Relaxed structures: I-4 Ni3P(110) on P-3m1 Ag2BaS2(10-11)

4 cells of Ni3P(110) on 3 of Ag2BaS2(10-11), with [001] along [2-1-1-3]; the film is strained by +2.9% and −4.5% in the plane and +1.3% along its normal. The learned potential PET-MAD placed the film on the substrate, for up to three pairs of terminations. DFT then relaxed up to 6 Å on each side of the interface, with the rest of the substrate held and the rest of the film rigid, and the same atoms of each slab alone.

The interface (42 Ag, 21 Ba, 96 Ni, 32 P and 42 S atoms), relaxed in r2SCAN+rVV10:
233
Lattice="2.1763 8.1296 0 -13.0578 0 0 0 0 48" pbc="T T F"
S -10.883 3.649 7.032
S -6.53 3.649 7.032
S -2.177 3.649 7.032
Ag -8.706 2.37 7.219
Ag -4.354 2.37 7.219
Ag -0.001 2.37 7.219
Ba -8.707 5.799 7.294
Ba -4.354 5.799 7.294
Ba -0.001 5.799 7.294
S -10.884 7.981 7.661
S -6.531 7.981 7.661
S -2.179 7.981 7.661
Ag -10.883 1.087 8.545
Ag -6.53 1.087 8.545
Ag -2.177 1.087 8.545
Ag -10.882 3.968 9.634
Ag -6.529 3.968 9.634
Ag -2.177 3.968 9.634
S -8.706 5.306 10.415
S -4.353 5.306 10.415
S -0.001 5.306 10.415
Ba -10.884 7.499 10.743
Ba -6.531 7.499 10.743
Ba -2.179 7.499 10.743
S -10.882 1.629 11.046
S -6.53 1.629 11.046
S -2.177 1.629 11.046
Ag -8.705 2.958 11.713
Ag -4.353 2.958 11.713
Ag 0 2.958 11.713
Ag -8.705 5.7 13.114
Ag -4.353 5.7 13.114
Ag 0 5.7 13.114
S -10.882 7.052 13.825
S -6.529 7.052 13.825
S -2.176 7.052 13.825
Ba -10.882 1.138 14.084
Ba -6.529 1.138 14.084
Ba -2.176 1.138 14.084
S -8.705 3.354 14.342
S -4.353 3.354 14.342
S 0 3.354 14.342
Ag -10.882 4.706 15.053
Ag -6.529 4.706 15.053
Ag -2.176 4.706 15.053
Ag -10.882 7.448 16.454
Ag -6.529 7.448 16.454
Ag -2.176 7.448 16.454
S -10.882 0.67 17.165
S -6.529 0.67 17.165
S -2.176 0.67 17.165
Ba -8.705 2.886 17.423
Ba -4.353 2.886 17.423
Ba 0 2.886 17.423
S -10.882 5.102 17.682
S -6.529 5.102 17.682
S -2.176 5.102 17.682
Ag -8.705 6.454 18.393
Ag -4.353 6.454 18.393
Ag 0 6.454 18.393
Ag -10.882 1.067 19.794
Ag -6.529 1.067 19.794
Ag -2.176 1.067 19.794
S -8.705 2.418 20.505
S -4.353 2.418 20.505
S 0 2.418 20.505
Ba -10.882 4.634 20.763
Ba -6.529 4.634 20.763
Ba -2.176 4.634 20.763
S -8.705 6.85 21.022
S -4.353 6.85 21.022
S 0 6.85 21.022
Ag -8.705 0.072 21.733
Ag -4.353 0.072 21.733
Ag 0 0.072 21.733
Ag -8.705 2.814 23.134
Ag -4.353 2.814 23.134
Ag 0 2.814 23.134
S -6.538 4.125 23.799
S -2.151 4.141 23.869
S -10.888 4.202 23.865
Ba -4.367 6.368 24.046
Ba -8.676 6.374 24.132
Ba 0.003 6.37 24.15
S -4.352 0.432 24.336
S 0.008 0.426 24.35
S -8.704 0.445 24.387
Ag -10.869 1.771 24.916
Ag -6.53 1.743 24.976
Ag -2.18 1.736 24.954
Ag -6.621 4.549 26.351
Ag -2.049 4.643 26.434
Ag -10.794 4.628 26.471
S -4.382 5.882 26.983
S -8.588 5.852 27.293
Ba -2.225 8.052 27.436
S -10.877 2.272 27.513
Ag -4.33 3.42 27.509
Ba -10.852 8.097 27.451
S -6.513 2.124 27.641
S -2.209 2.051 27.625
S -0.052 5.862 27.565
Ba -6.491 8.044 27.613
Ag -0.072 3.303 28.189
Ag -8.65 3.331 28.352
Ni -1.131 5.417 29.62
Ni -7.833 5.538 29.642
Ni -2.29 1.533 29.868
Ni -10.892 3.195 29.902
Ni -6.346 1.775 30.005
Ni -4.37 3.282 30.151
Ni 1.199 5.879 30.232
Ni -9.842 7.326 30.186
Ni -3.263 7.288 30.17
Ni -8.802 1.545 30.318
P -9.822 5.134 30.306
P -3.165 5.12 30.308
Ni -5.284 5.846 30.314
Ni 0.173 1.778 30.448
P -10.824 0.973 30.489
P -4.288 1.052 30.463
P -6.436 4.028 30.618
P 1.191 8.053 30.7
P 0.182 3.988 30.793
P -5.259 8.047 30.759
Ni -7.323 7.427 31.103
Ni -0.854 7.484 31.087
Ni -1.91 3.557 31.183
Ni -8.49 3.651 31.204
Ni -5.605 0.474 32.148
Ni -10.979 4.408 32.08
Ni -4.439 4.474 32.189
Ni -9.137 6.067 32.232
Ni -12.069 0.354 32.265
Ni -10.284 2.087 32.298
Ni -3.71 2.087 32.287
Ni -2.613 6.11 32.252
Ni -1.512 1.174 32.484
Ni -6.91 5.259 32.495
Ni -0.4 5.263 32.542
Ni -8.042 1.201 32.635
Ni -6.285 2.872 32.558
Ni 0.235 2.839 32.723
Ni -5.162 6.908 32.688
Ni 1.345 6.888 32.651
Ni -7.732 7.741 33.52
Ni -1.208 7.758 33.496
Ni -8.824 3.682 33.554
Ni -2.291 3.702 33.555
P -4.811 1.303 33.945
P -10.282 5.368 33.898
P -3.724 5.383 33.945
P -11.341 1.301 33.986
P -1.463 0.009 34.405
P -6.89 4.082 34.394
P -7.991 0.005 34.459
Ni -4.697 3.44 34.537
Ni -11.209 3.453 34.549
P -0.372 4.085 34.458
Ni -3.59 7.52 34.55
Ni -10.131 7.479 34.572
Ni -9.376 1.703 34.891
Ni -2.848 1.7 34.866
Ni -0.319 1.845 34.917
Ni -6.82 1.881 34.873
Ni -8.293 5.758 34.857
Ni -1.756 5.785 34.869
Ni -5.748 5.921 34.901
Ni 0.786 5.933 34.901
Ni -11.408 1.166 36.215
Ni -4.879 1.166 36.215
Ni -8.254 3.55 36.232
Ni -1.725 3.55 36.232
Ni -10.319 5.23 36.215
Ni -3.791 5.23 36.215
Ni -7.166 7.614 36.232
Ni -0.637 7.614 36.232
Ni -5.901 3.937 36.597
Ni 0.628 3.937 36.597
Ni -4.813 8.002 36.597
Ni 1.716 8.002 36.597
P -10.311 3.052 36.661
P -3.782 3.052 36.661
P -9.223 7.117 36.661
P -2.694 7.117 36.661
P -6.875 2.027 37.178
P -0.346 2.027 37.178
P -5.787 6.092 37.178
P 0.742 6.092 37.178
Ni -9.008 1.507 37.491
Ni -2.48 1.507 37.491
Ni -7.92 5.572 37.491
Ni -1.391 5.572 37.491
Ni -11.519 2.42 38.422
Ni -4.99 2.42 38.422
Ni -10.431 6.485 38.422
Ni -3.902 6.485 38.422
Ni -10.84 0.012 38.556
Ni -4.311 0.012 38.556
Ni -9.751 4.077 38.556
Ni -3.223 4.077 38.556
Ni -7.511 3.235 38.843
Ni -0.982 3.235 38.843
Ni -6.423 7.299 38.843
Ni 0.106 7.299 38.843
Ni -6.853 0.808 38.913
Ni -0.324 0.808 38.913
Ni -5.764 4.873 38.913
Ni 0.764 4.873 38.913
Ni -9.315 1.575 39.864
Ni -2.786 1.575 39.864
Ni -8.226 5.639 39.864
Ni -1.698 5.639 39.864
P -10.688 3.212 40.409
P -4.159 3.212 40.409
P -9.6 7.277 40.409
P -3.071 7.277 40.409
Ni -11.785 1.337 40.729
Ni -5.256 1.337 40.729
Ni -10.697 5.402 40.729
Ni -4.168 5.402 40.729
P -7.384 1.926 40.831
P -0.855 1.926 40.831
P -6.296 5.991 40.831
P 0.233 5.991 40.831
Ni -8.688 3.653 40.984
Ni -2.159 3.653 40.984
Ni -6.162 3.759 41.007
Ni 0.367 3.759 41.007
Ni -7.6 7.718 40.984
Ni -1.071 7.718 40.984
Ni -5.074 7.823 41.007
Ni 1.455 7.823 41.007

The strained slab of I-4 Ni3P(110) alone (96 Ni and 32 P atoms), relaxed in r2SCAN+rVV10:
128
Lattice="2.1763 8.1296 0 -13.0578 0 0 0 0 24" pbc="T T F"
Ni -10.973 3.265 6.526
Ni -4.445 3.264 6.527
Ni -9.885 7.33 6.526
Ni -3.357 7.329 6.527
Ni -8.855 1.538 6.561
Ni -2.326 1.537 6.561
Ni -7.766 5.602 6.561
Ni -1.238 5.602 6.561
P -10.894 1.043 6.674
P -4.365 1.042 6.675
P -9.806 5.108 6.674
P -3.277 5.107 6.675
Ni -6.409 1.764 6.852
Ni 0.12 1.765 6.851
Ni -5.32 5.829 6.852
Ni 1.209 5.83 6.852
P -6.456 3.951 7.122
P 0.074 3.952 7.122
P -5.367 8.016 7.122
P 1.162 8.017 7.122
Ni -2.003 3.55 7.624
Ni -8.533 3.55 7.624
Ni -7.445 7.615 7.624
Ni -0.915 7.615 7.625
Ni -12.053 0.34 8.633
Ni -5.523 0.339 8.633
Ni -10.263 2.016 8.646
Ni -3.734 2.016 8.646
Ni -10.964 4.404 8.633
Ni -4.435 4.404 8.633
Ni -9.175 6.081 8.646
Ni -2.646 6.081 8.646
Ni -8.021 1.185 8.982
Ni -1.492 1.186 8.982
Ni -6.933 5.25 8.982
Ni -0.404 5.25 8.982
Ni -6.261 2.837 9.116
Ni 0.268 2.838 9.116
Ni -5.173 6.902 9.116
Ni 1.356 6.903 9.116
Ni -8.828 3.671 9.993
Ni -2.299 3.671 9.993
Ni -7.74 7.736 9.993
Ni -1.211 7.736 9.993
P -11.346 1.311 10.368
P -4.817 1.311 10.368
P -10.258 5.376 10.368
P -3.729 5.376 10.368
P -7.988 0.01 10.869
P -1.459 0.011 10.869
P -6.9 4.075 10.869
P -0.37 4.075 10.869
Ni -11.211 3.438 11
Ni -4.682 3.438 11
Ni -10.123 7.503 11
Ni -3.594 7.503 11
Ni -9.385 1.694 11.313
Ni -2.856 1.695 11.313
Ni -6.842 1.858 11.344
Ni -0.313 1.858 11.344
Ni -8.296 5.759 11.313
Ni -1.767 5.759 11.313
Ni -5.754 5.923 11.344
Ni 0.775 5.923 11.344
Ni -11.416 1.161 12.653
Ni -4.887 1.161 12.653
Ni -8.262 3.545 12.67
Ni -1.733 3.545 12.67
Ni -10.328 5.226 12.653
Ni -3.799 5.226 12.653
Ni -7.174 7.61 12.67
Ni -0.645 7.61 12.67
Ni -5.909 3.933 13.035
Ni 0.62 3.933 13.035
Ni -4.821 7.997 13.035
Ni 1.708 7.997 13.035
P -10.319 3.047 13.099
P -3.79 3.047 13.099
P -9.231 7.112 13.099
P -2.702 7.112 13.099
P -6.883 2.023 13.616
P -0.354 2.023 13.616
P -5.795 6.087 13.616
P 0.734 6.087 13.616
Ni -9.017 1.503 13.929
Ni -2.488 1.503 13.929
Ni -7.928 5.567 13.929
Ni -1.399 5.567 13.929
Ni -11.527 2.416 14.86
Ni -4.998 2.416 14.86
Ni -10.439 6.48 14.86
Ni -3.91 6.48 14.86
Ni -10.848 0.008 14.994
Ni -4.319 0.008 14.994
Ni -9.759 4.073 14.994
Ni -3.23 4.073 14.994
Ni -7.519 3.23 15.281
Ni -0.99 3.23 15.281
Ni -6.431 7.295 15.281
Ni 0.098 7.295 15.281
Ni -6.861 0.804 15.351
Ni -0.332 0.804 15.351
Ni -5.772 4.869 15.351
Ni 0.757 4.869 15.351
Ni -9.323 1.57 16.302
Ni -2.794 1.57 16.302
Ni -8.234 5.635 16.302
Ni -1.706 5.635 16.302
P -10.696 3.208 16.847
P -4.167 3.208 16.847
P -9.608 7.272 16.847
P -3.079 7.272 16.847
Ni -11.793 1.333 17.167
Ni -5.264 1.333 17.167
Ni -10.705 5.397 17.167
Ni -4.176 5.397 17.167
P -7.392 1.921 17.269
P -0.863 1.921 17.269
P -6.304 5.986 17.269
P 0.225 5.986 17.269
Ni -8.696 3.649 17.422
Ni -2.167 3.649 17.422
Ni -6.17 3.754 17.445
Ni 0.359 3.754 17.445
Ni -7.608 7.714 17.422
Ni -1.079 7.714 17.422
Ni -5.082 7.819 17.445
Ni 1.447 7.819 17.445
